Relaxed structures from a DFT study of these cases:
- tetrakis(dimethylamido)hafnium adsorbed on a full inhibitor layer of trimethylamine (bound by NMe3 → C3H8N* + ½ H2; 3.2 per nm²) on bare Ru(0001)
- the reaction Hf(NMe2)4 → C8H23HfN4* + H* (by C-H scission; Hf(NMe2)4 = tetrakis(dimethylamido)hafnium) at a full inhibitor layer of trimethylamine (bound by NMe3 → C3H8N* + ½ H2; 3.2 per nm²) on bare Ru(0001)
- the reaction [C3H8N]* + Hf(NMe2)4 → NMe2* + [C3H8N]Hf(NMe2)3* (Hf(NMe2)4 = tetrakis(dimethylamido)hafnium) at a full inhibitor layer of trimethylamine (bound by NMe3 → C3H8N* + ½ H2; 3.2 per nm²) on bare Ru(0001)
- tetrakis(dimethylamido)hafnium adsorbed on a full inhibitor layer of trimethylamine (bound by NMe3 → C3H8N* + ½ H2; 3.2 per nm²), less one molecule per cell, on bare Ru(0001)
- the reaction Hf(NMe2)4 → Hf(NMe2)3* + NMe2* (Hf(NMe2)4 = tetrakis(dimethylamido)hafnium) at a full inhibitor layer of trimethylamine (bound by NMe3 → C3H8N* + ½ H2; 3.2 per nm²), less one molecule per cell, on bare Ru(0001)
- the reaction Hf(NMe2)4 → C8H23HfN4* + H* (by C-H scission; Hf(NMe2)4 = tetrakis(dimethylamido)hafnium) at a full inhibitor layer of trimethylamine (bound by NMe3 → C3H8N* + ½ H2; 3.2 per nm²), less one molecule per cell, on bare Ru(0001)
- the reaction [C3H8N]* + Hf(NMe2)4 → NMe2* + [C3H8N]Hf(NMe2)3* (Hf(NMe2)4 = tetrakis(dimethylamido)hafnium) at a full inhibitor layer of trimethylamine (bound by NMe3 → C3H8N* + ½ H2; 3.2 per nm²), less one molecule per cell, on bare Ru(0001)

They can include metastable forms and reference structures, such as a clean host or a free molecule. Learned potentials proposed many of the starting structures, and made any amorphous part.

A slab (C12H32N4Ru100), relaxed in r2SCAN+rVV10 with the first 50 atoms held:
148
Lattice="13.485 0 0 -6.7425 11.6784 0 0 0 25" pbc="T T F"
Ru 0 1.557 6
Ru 2.697 1.557 6
Ru 5.394 1.557 6
Ru 8.091 1.557 6
Ru 10.788 1.557 6
Ru -1.349 3.893 6
Ru 1.348 3.893 6
Ru 4.045 3.893 6
Ru 6.742 3.893 6
Ru 9.439 3.893 6
Ru -2.697 6.229 6
Ru 0 6.229 6
Ru 2.697 6.229 6
Ru 5.394 6.229 6
Ru 8.091 6.229 6
Ru -4.046 8.564 6
Ru -1.349 8.564 6
Ru 1.348 8.564 6
Ru 4.045 8.564 6
Ru 6.742 8.564 6
Ru -5.394 10.9 6
Ru -2.697 10.9 6
Ru 0 10.9 6
Ru 2.697 10.9 6
Ru 5.394 10.9 6
Ru 1.348 0.779 8.126
Ru 4.045 0.779 8.126
Ru 6.742 0.779 8.126
Ru 9.439 0.779 8.126
Ru 12.136 0.779 8.126
Ru 0 3.114 8.126
Ru 2.697 3.114 8.126
Ru 5.394 3.114 8.126
Ru 8.091 3.114 8.126
Ru 10.788 3.114 8.126
Ru -1.349 5.45 8.126
Ru 1.348 5.45 8.126
Ru 4.045 5.45 8.126
Ru 6.742 5.45 8.126
Ru 9.439 5.45 8.126
Ru -2.697 7.786 8.126
Ru 0 7.786 8.126
Ru 2.697 7.786 8.126
Ru 5.394 7.786 8.126
Ru 8.091 7.786 8.126
Ru -4.046 10.121 8.126
Ru -1.349 10.121 8.126
Ru 1.348 10.121 8.126
Ru 4.045 10.121 8.126
Ru 6.742 10.121 8.126
Ru 8.097 1.549 10.238
Ru 5.388 1.55 10.235
Ru 10.786 1.563 10.24
Ru 1.354 3.893 10.249
Ru 6.744 3.898 10.246
Ru -2.707 6.242 10.244
Ru -1.345 8.558 10.249
Ru 1.353 8.557 10.249
Ru 4.051 8.552 10.243
Ru -2.706 10.912 10.247
Ru 0.003 10.9 10.232
Ru 5.398 10.909 10.239
Ru -0.009 1.557 10.263
Ru 2.698 1.565 10.254
Ru -1.349 3.887 10.259
Ru 4.038 3.89 10.25
Ru 9.446 3.905 10.269
Ru 0.01 6.231 10.254
Ru 2.701 6.226 10.252
Ru 5.394 6.226 10.257
Ru 8.095 6.224 10.254
Ru -4.042 8.579 10.252
Ru 6.743 8.558 10.253
Ru -5.391 10.894 10.261
Ru 2.705 10.901 10.255
Ru 9.455 0.746 12.346
Ru 1.338 0.803 12.305
Ru 6.804 0.85 12.306
Ru 2.713 3.118 12.308
Ru 5.354 3.143 12.282
Ru 8.096 3.102 12.316
Ru 10.839 3.094 12.29
Ru 0.013 3.15 12.301
Ru 1.374 5.436 12.302
Ru 4.052 5.449 12.311
Ru 6.72 5.446 12.294
Ru -1.344 5.458 12.319
Ru 5.394 7.732 12.289
Ru -2.657 7.753 12.342
Ru 0.059 7.795 12.288
Ru 2.695 7.773 12.304
Ru 8.07 7.784 12.287
Ru -4.035 10.112 12.335
Ru -1.355 10.138 12.312
Ru 1.361 10.076 12.276
Ru 4.032 10.089 12.273
Ru 6.711 10.081 12.331
Ru 4.115 0.753 12.359
Ru 12.21 0.803 12.363
Ru 9.434 5.464 12.37
C 7.626 1.656 14.127
C -2.326 6.646 14.144
H -1.385 10.483 14.146
C 13.194 0.292 14.21
H 7.994 2.746 14.2
H -1.501 5.845 14.202
C -2.048 11.439 14.168
H 0.797 0.54 14.323
H 4.238 10.657 14.3
N 8.794 0.817 14.507
N 9.904 5.941 14.51
H 8.832 7.745 14.502
N 6.336 10.508 14.455
H 0.876 10.74 14.482
H 5.352 0.419 14.757
H 2.787 1.32 14.941
H 6.87 1.664 14.932
H 10.154 2.342 14.924
H 4.865 9.077 14.924
C 5.002 10.159 14.932
H 12.717 0.878 15.014
H 10.893 4.17 15.004
H -1.986 7.305 14.958
H -5.179 10.144 15.045
N -3.196 11.045 14.993
C 8.948 6.856 15.139
C 1.577 11.263 15.148
H 7.985 6.358 15.258
C 9.708 1.493 15.434
C 10.156 4.842 15.447
C 7.301 9.964 15.415
H 2.41 10.603 15.376
H 7.129 8.89 15.502
H -2.443 9.16 15.48
H 9.227 4.305 15.632
C 3.046 0.556 15.678
H 10.504 0.81 15.726
C -2.806 10.051 15.991
H 4.851 10.543 15.954
H 9.327 7.19 16.117
H 1.04 11.509 16.076
H 2.172 0.31 16.282
H 3.822 0.973 16.342
H 9.168 1.825 16.333
H -2.937 5.24 16.394
H 7.158 10.433 16.4
H -3.663 9.781 16.613
H -2.009 10.436 16.649

A slab (C12H32N4Ru100), relaxed in r2SCAN+rVV10 with the first 50 atoms held:
148
Lattice="13.485 0 0 -6.7425 11.6784 0 0 0 25" pbc="T T F"
Ru 0 1.557 6
Ru 2.697 1.557 6
Ru 5.394 1.557 6
Ru 8.091 1.557 6
Ru 10.788 1.557 6
Ru -1.349 3.893 6
Ru 1.348 3.893 6
Ru 4.045 3.893 6
Ru 6.742 3.893 6
Ru 9.439 3.893 6
Ru -2.697 6.229 6
Ru 0 6.229 6
Ru 2.697 6.229 6
Ru 5.394 6.229 6
Ru 8.091 6.229 6
Ru -4.046 8.564 6
Ru -1.349 8.564 6
Ru 1.348 8.564 6
Ru 4.045 8.564 6
Ru 6.742 8.564 6
Ru -5.394 10.9 6
Ru -2.697 10.9 6
Ru 0 10.9 6
Ru 2.697 10.9 6
Ru 5.394 10.9 6
Ru 1.348 0.779 8.126
Ru 4.045 0.779 8.126
Ru 6.742 0.779 8.126
Ru 9.439 0.779 8.126
Ru 12.136 0.779 8.126
Ru 0 3.114 8.126
Ru 2.697 3.114 8.126
Ru 5.394 3.114 8.126
Ru 8.091 3.114 8.126
Ru 10.788 3.114 8.126
Ru -1.349 5.45 8.126
Ru 1.348 5.45 8.126
Ru 4.045 5.45 8.126
Ru 6.742 5.45 8.126
Ru 9.439 5.45 8.126
Ru -2.697 7.786 8.126
Ru 0 7.786 8.126
Ru 2.697 7.786 8.126
Ru 5.394 7.786 8.126
Ru 8.091 7.786 8.126
Ru -4.046 10.121 8.126
Ru -1.349 10.121 8.126
Ru 1.348 10.121 8.126
Ru 4.045 10.121 8.126
Ru 6.742 10.121 8.126
Ru -0.005 1.557 10.234
Ru 5.395 1.554 10.248
Ru 1.347 3.889 10.245
Ru 4.036 3.903 10.24
Ru 6.743 3.889 10.248
Ru -2.703 6.237 10.236
Ru 2.7 6.231 10.245
Ru 5.388 6.231 10.246
Ru -4.042 8.561 10.228
Ru -1.354 8.559 10.247
Ru -2.7 10.9 10.247
Ru 5.401 10.907 10.236
Ru 2.696 1.561 10.261
Ru 8.077 1.554 10.26
Ru 10.799 1.56 10.255
Ru -1.347 3.89 10.26
Ru 9.437 3.894 10.258
Ru 0 6.234 10.255
Ru 8.097 6.224 10.251
Ru 1.354 8.565 10.258
Ru 4.044 8.564 10.252
Ru 6.743 8.567 10.255
Ru -5.396 10.895 10.252
Ru 0 10.916 10.261
Ru 2.696 10.902 10.257
Ru 4.029 0.73 12.284
Ru 1.373 0.776 12.284
Ru 9.427 0.809 12.295
Ru -0.02 3.081 12.293
Ru 5.382 3.127 12.306
Ru 8.081 3.123 12.304
Ru 10.815 3.089 12.291
Ru -1.335 5.459 12.316
Ru 1.333 5.464 12.281
Ru 6.77 5.47 12.282
Ru 5.396 7.739 12.291
Ru 0.055 7.805 12.289
Ru 2.705 7.764 12.31
Ru 8.074 7.787 12.282
Ru -4.016 10.099 12.29
Ru -1.375 10.098 12.284
Ru 1.332 10.087 12.295
Ru 4.053 10.122 12.313
Ru 6.741 0.746 12.386
Ru 12.129 0.759 12.385
Ru 2.658 3.114 12.356
Ru 4.074 5.43 12.376
Ru 9.418 5.432 12.366
Ru -2.671 7.765 12.382
Ru 6.773 10.101 12.351
C -2.351 6.573 14.143
C 5.123 11.233 14.149
H 5.157 3.486 14.217
C 4.322 4.262 14.159
H -1.47 5.84 14.217
H 4.257 10.488 14.222
H 9.394 1.176 14.369
C 6.819 0.158 14.542
N 3.071 3.527 14.486
N 9.92 5.792 14.495
N 6.343 10.456 14.484
H 0.72 0.544 14.623
H 1.989 5.333 14.599
H 0.373 10.78 14.614
H 7.461 2.884 14.748
H 8.798 7.553 14.67
H 5.766 0.225 14.83
H 3.995 1.67 14.83
H 10.95 3.978 14.782
H 5.33 8.636 14.804
H -2.082 7.287 14.938
H 11.61 0.256 14.959
H 4.613 4.949 14.97
C 2.111 4.403 15.17
C 8.957 6.623 15.228
C -6.165 11.293 15.189
C 9.009 0.704 15.339
C 3.307 2.351 15.337
H 1.149 3.897 15.251
C 10.227 4.606 15.311
H 8.01 6.091 15.319
C 6.051 9.279 15.318
H -5.214 10.767 15.267
H 2.507 11.32 15.316
N 7.611 0.901 15.47
H 2.363 1.832 15.501
H 9.313 4.038 15.469
H 6.971 8.717 15.479
C 7.241 2.273 15.659
H 6.171 2.347 15.849
H 9.557 1.203 16.142
H 2.489 4.664 16.169
H 9.355 6.869 16.224
H -6.545 11.549 16.191
H 3.729 2.661 16.303
H -2.836 4.915 16.279
H 5.635 9.598 16.284
H 7.786 2.692 16.508

A slab (C20H56HfN8Ru100), relaxed in r2SCAN+rVV10 with the first 50 atoms held:
185
Lattice="13.485 0 0 -6.7425 11.6784 0 0 0 27.5" pbc="T T F"
Ru 0 1.557 6
Ru 2.697 1.557 6
Ru 5.394 1.557 6
Ru 8.091 1.557 6
Ru 10.788 1.557 6
Ru -1.349 3.893 6
Ru 1.348 3.893 6
Ru 4.045 3.893 6
Ru 6.742 3.893 6
Ru 9.439 3.893 6
Ru -2.697 6.229 6
Ru 0 6.229 6
Ru 2.697 6.229 6
Ru 5.394 6.229 6
Ru 8.091 6.229 6
Ru -4.046 8.564 6
Ru -1.349 8.564 6
Ru 1.348 8.564 6
Ru 4.045 8.564 6
Ru 6.742 8.564 6
Ru -5.394 10.9 6
Ru -2.697 10.9 6
Ru 0 10.9 6
Ru 2.697 10.9 6
Ru 5.394 10.9 6
Ru 1.348 0.779 8.126
Ru 4.045 0.779 8.126
Ru 6.742 0.779 8.126
Ru 9.439 0.779 8.126
Ru 12.136 0.779 8.126
Ru 0 3.114 8.126
Ru 2.697 3.114 8.126
Ru 5.394 3.114 8.126
Ru 8.091 3.114 8.126
Ru 10.788 3.114 8.126
Ru -1.349 5.45 8.126
Ru 1.348 5.45 8.126
Ru 4.045 5.45 8.126
Ru 6.742 5.45 8.126
Ru 9.439 5.45 8.126
Ru -2.697 7.786 8.126
Ru 0 7.786 8.126
Ru 2.697 7.786 8.126
Ru 5.394 7.786 8.126
Ru 8.091 7.786 8.126
Ru -4.046 10.121 8.126
Ru -1.349 10.121 8.126
Ru 1.348 10.121 8.126
Ru 4.045 10.121 8.126
Ru 6.742 10.121 8.126
Ru -0.004 1.554 10.227
Ru 4.035 3.907 10.244
Ru 6.747 3.888 10.245
Ru -2.7 6.227 10.238
Ru 2.701 6.23 10.249
Ru 5.387 6.235 10.24
Ru 8.1 6.225 10.248
Ru -4.039 8.557 10.232
Ru -1.353 8.569 10.235
Ru -5.397 10.898 10.246
Ru -2.691 10.905 10.249
Ru 5.398 10.911 10.235
Ru 2.695 1.567 10.262
Ru 5.394 1.557 10.256
Ru 8.078 1.562 10.251
Ru 10.798 1.559 10.254
Ru -1.358 3.885 10.251
Ru 1.348 3.892 10.251
Ru 9.429 3.894 10.261
Ru -0.009 6.231 10.261
Ru 1.352 8.575 10.263
Ru 4.043 8.57 10.256
Ru 6.737 8.566 10.252
Ru 0.019 10.903 10.275
Ru 2.679 10.889 10.276
Ru 4.024 0.742 12.281
Ru 1.375 0.78 12.28
Ru 9.418 0.802 12.296
Ru -0.029 3.096 12.291
Ru 5.378 3.135 12.308
Ru 8.078 3.147 12.296
Ru 10.813 3.103 12.286
Ru -1.32 5.406 12.278
Ru 1.314 5.438 12.278
Ru 6.768 5.471 12.28
Ru 5.398 7.743 12.287
Ru -0.022 7.756 12.289
Ru 2.725 7.756 12.312
Ru 8.06 7.804 12.265
Ru -4.024 10.126 12.278
Ru -1.401 10.13 12.274
Ru 4.088 10.127 12.301
Ru 6.78 10.108 12.339
Ru 6.726 0.786 12.388
Ru 12.137 0.768 12.376
Ru 2.654 3.121 12.36
Ru 4.084 5.428 12.375
Ru 9.448 5.447 12.385
Ru -2.74 7.764 12.354
Ru 1.33 10.047 12.429
H 9.398 1.56 14.169
H 5.149 3.475 14.231
C 4.329 4.27 14.167
H 0.101 7.722 14.238
H 4.377 10.529 14.233
C 5.216 11.288 14.17
H 2.469 7.871 14.342
C -3.152 7.308 14.396
H 0.799 0.635 14.537
C 6.661 0.653 14.539
N 3.06 3.569 14.502
N 6.449 10.523 14.475
H 2.013 5.395 14.568
N 9.727 5.95 14.552
H -0.923 9.194 14.593
H 2.477 11.456 14.623
H -1.858 5.056 14.744
N 1.172 9.552 14.701
H -0.23 11.244 14.652
H 3.859 1.659 14.85
H 7.778 6.688 14.813
H -3.853 8.044 14.799
C 0.019 8.696 14.844
H 5.779 1.161 14.933
H 7.796 3.077 14.897
H 5.509 8.679 14.865
H 11.717 0.3 14.995
C 9.129 0.805 14.971
H 4.633 4.956 14.976
H -2.231 7.356 14.988
C 2.308 8.73 15.064
H 3.233 9.297 15.105
C -6.046 11.387 15.121
H 10.272 4.027 15.216
C 2.123 4.482 15.168
C -2.83 5.049 15.249
H -5.085 10.877 15.168
H -2.38 10.86 15.215
H 1.152 3.999 15.272
C 8.48 6.026 15.327
C 6.216 9.362 15.345
N 7.777 1.06 15.446
C 3.261 2.405 15.376
H 8.023 5.041 15.391
H 7.16 8.835 15.491
H 2.294 1.961 15.61
H 9.84 1.006 15.778
C 7.659 2.471 15.809
H -0.077 8.277 15.865
H 2.159 8.223 16.028
H -6.385 11.658 16.134
H 6.673 2.675 16.223
H 2.516 4.767 16.157
H -3.17 9.629 16.201
C -2.629 10.587 16.244
H 3.76 2.709 16.308
H -2.7 5.376 16.292
H 8.688 6.409 16.337
H 5.824 9.692 16.318
H 8.42 2.729 16.548
H -3.338 11.339 16.631
Hf 0.462 11.086 16.853
N -1.465 10.494 17.092
H 3.456 10.916 17.173
H 3.737 9.2 17.487
N 1.759 9.858 17.839
C 3.184 10.086 17.836
H 5.116 1.363 17.886
N 7.078 0.79 18.372
H 1.968 7.821 18.353
C -1.861 10.103 18.435
H 6.138 2.697 18.462
H -2.263 9.079 18.455
C 5.916 1.623 18.585
H 0.357 8.496 18.616
C 1.423 8.725 18.671
H 3.566 10.329 18.84
H -2.646 10.77 18.824
H -1.019 10.158 19.129
H 8.987 0.486 19.191
H 8.456 2.178 19.197
C 8.119 1.134 19.312
H 5.52 1.502 19.606
H 1.679 8.899 19.728
H 7.77 1.033 20.353

A slab (C20H56HfN8Ru100), relaxed in r2SCAN+rVV10 with the first 50 atoms held:
185
Lattice="13.485 0 0 -6.7425 11.6784 0 0 0 27.5" pbc="T T F"
Ru 0 1.557 6
Ru 2.697 1.557 6
Ru 5.394 1.557 6
Ru 8.091 1.557 6
Ru 10.788 1.557 6
Ru -1.349 3.893 6
Ru 1.348 3.893 6
Ru 4.045 3.893 6
Ru 6.742 3.893 6
Ru 9.439 3.893 6
Ru -2.697 6.229 6
Ru 0 6.229 6
Ru 2.697 6.229 6
Ru 5.394 6.229 6
Ru 8.091 6.229 6
Ru -4.046 8.564 6
Ru -1.349 8.564 6
Ru 1.348 8.564 6
Ru 4.045 8.564 6
Ru 6.742 8.564 6
Ru -5.394 10.9 6
Ru -2.697 10.9 6
Ru 0 10.9 6
Ru 2.697 10.9 6
Ru 5.394 10.9 6
Ru 1.348 0.779 8.126
Ru 4.045 0.779 8.126
Ru 6.742 0.779 8.126
Ru 9.439 0.779 8.126
Ru 12.136 0.779 8.126
Ru 0 3.114 8.126
Ru 2.697 3.114 8.126
Ru 5.394 3.114 8.126
Ru 8.091 3.114 8.126
Ru 10.788 3.114 8.126
Ru -1.349 5.45 8.126
Ru 1.348 5.45 8.126
Ru 4.045 5.45 8.126
Ru 6.742 5.45 8.126
Ru 9.439 5.45 8.126
Ru -2.697 7.786 8.126
Ru 0 7.786 8.126
Ru 2.697 7.786 8.126
Ru 5.394 7.786 8.126
Ru 8.091 7.786 8.126
Ru -4.046 10.121 8.126
Ru -1.349 10.121 8.126
Ru 1.348 10.121 8.126
Ru 4.045 10.121 8.126
Ru 6.742 10.121 8.126
Ru -0.009 1.555 10.229
Ru -1.36 3.887 10.247
Ru 1.344 3.887 10.246
Ru 4.034 3.906 10.241
Ru 6.744 3.895 10.247
Ru -2.696 6.23 10.24
Ru -0.015 6.229 10.244
Ru 2.694 6.223 10.241
Ru 5.392 6.235 10.236
Ru 8.092 6.22 10.248
Ru -4.035 8.561 10.232
Ru -1.337 8.562 10.23
Ru 1.34 8.566 10.24
Ru -5.408 10.895 10.248
Ru 5.397 10.909 10.244
Ru 2.692 1.566 10.26
Ru 5.401 1.555 10.266
Ru 8.078 1.562 10.253
Ru 10.794 1.556 10.254
Ru 9.429 3.89 10.26
Ru 4.048 8.566 10.257
Ru 6.737 8.568 10.266
Ru -2.695 10.906 10.255
Ru 0.005 10.916 10.271
Ru 2.674 10.904 10.264
Ru 4.02 0.746 12.288
Ru 1.363 0.783 12.282
Ru 9.414 0.803 12.281
Ru -0.044 3.093 12.29
Ru 2.642 3.117 12.348
Ru 5.377 3.136 12.303
Ru 8.088 3.13 12.298
Ru 10.805 3.099 12.293
Ru -1.319 5.435 12.281
Ru 1.314 5.443 12.27
Ru 6.754 5.464 12.285
Ru 5.382 7.733 12.29
Ru -2.757 7.798 12.325
Ru 0.041 7.79 12.338
Ru 2.739 7.751 12.282
Ru 8.118 7.801 12.307
Ru -1.413 10.14 12.278
Ru 4.05 10.132 12.314
Ru 6.738 10.111 12.349
Ru -4.036 10.163 12.28
Ru 12.116 0.759 12.393
Ru 4.07 5.425 12.381
Ru 9.453 5.42 12.36
Ru 1.299 10.04 12.365
Ru 6.759 0.789 12.466
N 0.648 8.797 14.099
H 5.067 3.496 14.204
C 4.255 4.29 14.176
C -3.806 7.475 14.151
H 8.582 7.791 14.221
H 4.2 10.512 14.233
C 5.088 11.236 14.161
H 2.598 7.898 14.357
N 3.003 3.55 14.49
H 1.88 5.325 14.541
H -1.688 6.002 14.518
N 9.688 6.039 14.518
H -1.262 9.66 14.498
N 6.294 10.436 14.496
H 9.297 2.044 14.565
H 0.694 0.504 14.655
C 6.889 0.538 14.656
H 3.933 1.709 14.843
H 7.117 3.302 14.81
H 5.275 8.616 14.781
H 0.631 11.233 14.758
H -3.357 8.093 14.949
C 1.708 8.236 14.928
H 11.597 0.269 14.972
H 5.831 0.481 14.98
H 4.554 4.947 15.013
H 7.641 5.874 14.961
C -0.472 9.068 14.99
C 2.026 4.42 15.147
C -2.528 5.664 15.146
H 1.073 3.897 15.242
C -6.202 11.247 15.207
C 3.225 2.377 15.34
H -2.475 4.58 15.253
H -0.934 8.135 15.338
C 5.987 9.255 15.314
H -5.259 10.703 15.259
H 9.423 0.464 15.369
C 8.607 5.704 15.446
C 9.032 1.478 15.48
H 2.284 1.843 15.47
H 1.348 7.366 15.499
H 6.902 8.687 15.489
H -2.711 11.17 15.543
N 7.581 1.422 15.647
H 2.079 8.994 15.635
H 8.697 4.654 15.711
C 6.989 2.752 15.756
H -0.138 9.609 15.891
H 5.919 2.656 15.957
H 2.399 4.724 16.139
H -2.435 6.15 16.132
H -6.564 11.484 16.221
H 3.612 2.684 16.327
H 5.558 9.568 16.279
H 9.483 1.965 16.351
H 8.685 6.319 16.357
H 7.453 3.281 16.588
H -3.276 9.878 16.604
C -2.938 10.927 16.584
H -3.793 11.545 16.898
Hf 6.837 0.128 17.254
H 3.358 9.885 17.344
N -1.803 11.124 17.455
H 3.083 11.608 17.616
H 1.54 8.284 17.862
N 1.382 10.39 17.904
C 2.813 10.608 17.969
H 4.961 2.193 18.279
H -0.047 8.909 18.329
C 1.027 9.081 18.418
N 6.902 1.523 18.734
H 6.081 3.482 18.756
C -2.135 10.771 18.826
C 5.796 2.434 18.944
H -2.442 9.717 18.905
H 3.191 10.507 18.998
H -2.962 11.386 19.212
H 8.8 1.073 19.511
H 8.386 2.797 19.547
H 1.308 8.979 19.477
H -1.278 10.92 19.492
C 7.981 1.779 19.66
H 5.423 2.379 19.978
H 7.645 1.683 20.705

A slab (C12H32N4Ru100), relaxed in r2SCAN+rVV10 with the first 50 atoms held:
148
Lattice="13.485 0 0 -6.7425 11.6784 0 0 0 25" pbc="T T F"
Ru 0 1.557 6
Ru 2.697 1.557 6
Ru 5.394 1.557 6
Ru 8.091 1.557 6
Ru 10.788 1.557 6
Ru -1.349 3.893 6
Ru 1.348 3.893 6
Ru 4.045 3.893 6
Ru 6.742 3.893 6
Ru 9.439 3.893 6
Ru -2.697 6.229 6
Ru 0 6.229 6
Ru 2.697 6.229 6
Ru 5.394 6.229 6
Ru 8.091 6.229 6
Ru -4.046 8.564 6
Ru -1.349 8.564 6
Ru 1.348 8.564 6
Ru 4.045 8.564 6
Ru 6.742 8.564 6
Ru -5.394 10.9 6
Ru -2.697 10.9 6
Ru 0 10.9 6
Ru 2.697 10.9 6
Ru 5.394 10.9 6
Ru 1.348 0.779 8.126
Ru 4.045 0.779 8.126
Ru 6.742 0.779 8.126
Ru 9.439 0.779 8.126
Ru 12.136 0.779 8.126
Ru 0 3.114 8.126
Ru 2.697 3.114 8.126
Ru 5.394 3.114 8.126
Ru 8.091 3.114 8.126
Ru 10.788 3.114 8.126
Ru -1.349 5.45 8.126
Ru 1.348 5.45 8.126
Ru 4.045 5.45 8.126
Ru 6.742 5.45 8.126
Ru 9.439 5.45 8.126
Ru -2.697 7.786 8.126
Ru 0 7.786 8.126
Ru 2.697 7.786 8.126
Ru 5.394 7.786 8.126
Ru 8.091 7.786 8.126
Ru -4.046 10.121 8.126
Ru -1.349 10.121 8.126
Ru 1.348 10.121 8.126
Ru 4.045 10.121 8.126
Ru 6.742 10.121 8.126
Ru -0.007 1.558 10.227
Ru 5.395 1.56 10.243
Ru 1.345 3.89 10.249
Ru 4.033 3.905 10.241
Ru -2.696 6.233 10.246
Ru 2.696 6.233 10.246
Ru 5.389 6.234 10.244
Ru 8.093 6.22 10.245
Ru -4.031 8.558 10.238
Ru -1.341 8.566 10.225
Ru -5.4 10.895 10.247
Ru -2.695 10.899 10.249
Ru 5.399 10.908 10.24
Ru 2.693 1.566 10.256
Ru 8.074 1.554 10.265
Ru 10.801 1.559 10.255
Ru -1.356 3.888 10.252
Ru 6.745 3.893 10.253
Ru 9.434 3.884 10.258
Ru -0.009 6.241 10.261
Ru 1.351 8.563 10.264
Ru 4.039 8.56 10.258
Ru 6.735 8.567 10.264
Ru -0.003 10.917 10.262
Ru 2.692 10.897 10.258
Ru 4.028 0.74 12.279
Ru 1.369 0.781 12.279
Ru 9.43 0.811 12.292
Ru -0.036 3.093 12.293
Ru 5.386 3.128 12.308
Ru 8.082 3.113 12.307
Ru 10.812 3.102 12.295
Ru -1.319 5.432 12.291
Ru 1.313 5.467 12.287
Ru 6.751 5.463 12.278
Ru 5.367 7.738 12.293
Ru 0.002 7.783 12.3
Ru 2.694 7.765 12.313
Ru 8.116 7.795 12.306
Ru -1.384 10.098 12.282
Ru 1.314 10.087 12.306
Ru 4.048 10.119 12.314
Ru 6.755 10.116 12.342
Ru -4.026 10.163 12.281
Ru 6.746 0.742 12.385
Ru 12.131 0.753 12.385
Ru 2.656 3.114 12.354
Ru 4.074 5.429 12.384
Ru 9.449 5.417 12.35
Ru -2.748 7.794 12.365
H 5.154 3.485 14.226
C 4.314 4.256 14.165
C -3.866 7.415 14.154
H 8.535 7.769 14.228
H 4.26 10.491 14.223
C 5.13 11.231 14.151
H 9.445 1.084 14.39
N 3.066 3.515 14.486
N 9.588 5.971 14.496
N 6.344 10.444 14.487
H 0.542 10.633 14.517
C 0.173 11.674 14.481
H 0.726 0.527 14.639
H 1.98 5.318 14.606
H -1.794 5.917 14.606
H 3.996 1.658 14.824
H 7.44 2.731 14.759
H 7.515 5.896 14.846
H 5.334 8.619 14.79
H -0.885 11.643 14.763
H -3.387 8.012 14.947
H 11.624 0.256 14.96
H 4.596 4.945 14.978
H 1.139 3.878 15.245
C 2.101 4.385 15.172
C -2.663 5.562 15.178
C -6.165 11.275 15.2
C 3.307 2.337 15.334
H 10.858 4.475 15.252
C 6.04 9.268 15.318
H -5.214 10.746 15.279
H 2.593 11.232 15.345
C 9.055 0.606 15.353
C 8.446 5.626 15.355
N 7.649 0.747 15.453
H 2.365 1.817 15.501
H 8.447 4.554 15.536
H 6.959 8.712 15.507
C 7.224 2.103 15.657
H 6.149 2.138 15.831
H 9.566 1.13 16.164
H 2.474 4.64 16.175
H -2.619 6.015 16.18
H -6.546 11.524 16.202
H 3.732 2.648 16.3
H 8.517 6.167 16.31
H 5.6 9.587 16.273
H 7.742 2.525 16.521
